Relaxed crystal structures

Hg5Ga2Te8 (I-4m2), relaxed in r2SCAN+rVV10:
{"group": "I-4m2", "cell": {"a": 8.959, "c": 12.371}, "sites": [["Hg", "2a", 0, 0, 0], ["Hg", "8h", 0.2253, 0.7253, 0.25], ["Ga", "4f", 0, 0.5, 0.0014], ["Te", "8i", 0.2393, 0, 0.5992], ["Te", "8i", 0.2606, 0, 0.1277]]}
